Relaxed structures: Fm-3m SrS(100) on F-43m CuI(100)

2 cells of SrS(100) on 2 of CuI(100), with [010] along [001]; the film is strained by −0.7% and −0.7% in the plane and +0.5% along its normal. The learned potential PET-MAD placed the film on the substrate, for up to three pairs of terminations. DFT then relaxed up to 6 Å on each side of the interface, with the rest of the substrate held and the rest of the film rigid, and the same atoms of each slab alone.

The interface (14 Cu, 14 I, 12 S and 12 Sr atoms), relaxed in r2SCAN+rVV10:
52
Lattice="4.2321 4.2321 0 -4.2321 4.2321 0 0 0 50.4" pbc="T T F"
I -0.122 2.044 6.964
I 0.113 6.284 6.976
Cu 2.108 2.865 7.774
Cu 0.019 4.155 8.459
Cu -0.026 8.394 8.465
I -2.119 4.219 10.064
I 2.112 4.225 10.12
Cu -2.116 2.116 11.588
Cu 2.116 2.116 11.588
I 0 2.116 13.085
I 0 6.348 13.085
Cu 0 0 14.581
Cu 0 4.232 14.581
I -2.116 4.232 16.077
I 2.116 4.232 16.077
Cu -2.116 2.116 17.574
Cu 2.116 2.116 17.574
I 0 2.116 19.07
I 0 6.348 19.07
Cu 0 0 20.566
Cu 0 4.232 20.566
I 2.117 4.229 22.044
I -2.115 4.233 22.062
Cu 2.116 2.13 23.55
Cu 2.12 6.331 23.538
I 0.007 2.091 25.036
I 0.008 6.372 25.038
Cu -0.739 4.227 26.264
Sr 0.695 2.094 28.366
S -1.417 4.239 28.35
S 2.779 4.237 28.441
Sr 0.696 6.377 28.366
S 0.696 2.108 31.371
Sr -1.411 4.231 31.386
Sr 2.804 4.232 31.361
S 0.696 6.356 31.373
Sr 0.697 2.111 34.391
S -1.419 4.228 34.391
S 2.813 4.228 34.391
Sr 0.697 6.344 34.391
S 0.697 2.111 37.417
Sr -1.419 4.228 37.417
Sr 2.813 4.228 37.417
S 0.697 6.344 37.417
Sr 0.701 2.115 40.444
S -1.416 4.232 40.428
S 2.816 4.232 40.428
Sr 0.701 6.347 40.444
S 0.701 2.115 43.436
Sr -1.415 4.23 43.392
Sr 2.817 4.23 43.392
S 0.701 6.348 43.436

The strained slab of Fm-3m SrS(100) alone (12 S and 12 Sr atoms), relaxed in r2SCAN+rVV10:
24
Lattice="4.2321 4.2321 0 -4.2321 4.2321 0 0 0 28.8" pbc="T T F"
Sr 0.701 2.112 6.911
S -1.415 4.23 6.866
S 2.816 4.231 6.865
Sr 0.701 6.346 6.911
S 0.697 2.114 9.879
Sr -1.417 4.23 9.862
Sr 2.813 4.229 9.86
S 0.698 6.346 9.879
Sr 0.697 2.111 12.89
S -1.419 4.228 12.89
S 2.813 4.228 12.89
Sr 0.697 6.344 12.89
S 0.697 2.111 15.916
Sr -1.419 4.228 15.916
Sr 2.813 4.228 15.916
S 0.697 6.344 15.916
Sr 0.701 2.115 18.944
S -1.416 4.232 18.927
S 2.816 4.232 18.927
Sr 0.701 6.347 18.944
S 0.701 2.115 21.935
Sr -1.415 4.23 21.892
Sr 2.817 4.23 21.892
S 0.701 6.348 21.935

The interface (14 Cu, 14 I, 12 S and 12 Sr atoms), relaxed in r2SCAN+rVV10:
52
Lattice="4.2321 4.2321 0 -4.2321 4.2321 0 0 0 53.76" pbc="T T F"
I -0.016 2.108 6.959
Cu -0.004 0.801 9.062
Cu -0.004 3.424 9.057
I -2.119 4.234 10.279
I 2.111 4.23 10.279
Cu -2.106 6.347 11.785
Cu 2.11 6.347 11.781
I 0 2.116 13.285
I 0 6.348 13.285
Cu 0 0 14.781
Cu 0 4.232 14.781
I -2.116 4.232 16.277
I 2.116 4.232 16.277
Cu -2.116 2.116 17.773
Cu 2.116 2.116 17.773
I 0 2.116 19.27
I 0 6.348 19.27
Cu 0 0 20.766
Cu 0 4.232 20.766
I -2.116 4.232 22.262
I 2.116 4.232 22.262
Cu 2.122 2.123 23.76
Cu 2.119 6.342 23.76
I 0.004 2.116 25.261
I 0.004 6.349 25.263
Cu -3.424 4.234 26.469
Cu -0.799 4.231 26.468
I -2.112 4.234 28.562
S 0.002 4.173 31.733
S -0.017 8.406 31.732
Sr -2.119 6.289 31.772
Sr 2.109 6.287 31.753
Sr -0.008 4.175 34.726
S -2.125 6.29 34.738
S 2.107 6.293 34.728
Sr -0.01 8.408 34.725
S -0.009 4.176 37.745
Sr -2.126 6.292 37.745
Sr 2.107 6.292 37.745
S -0.009 8.408 37.745
Sr -0.009 4.176 40.771
S -2.126 6.292 40.771
S 2.107 6.292 40.771
Sr -0.009 8.408 40.771
S -0.006 4.18 43.782
Sr -2.121 6.295 43.798
Sr 2.111 6.295 43.798
S -0.006 8.412 43.782
Sr -0.005 4.178 46.746
Sr -0.005 8.411 46.746
S -2.121 6.296 46.79
S 2.111 6.296 46.79
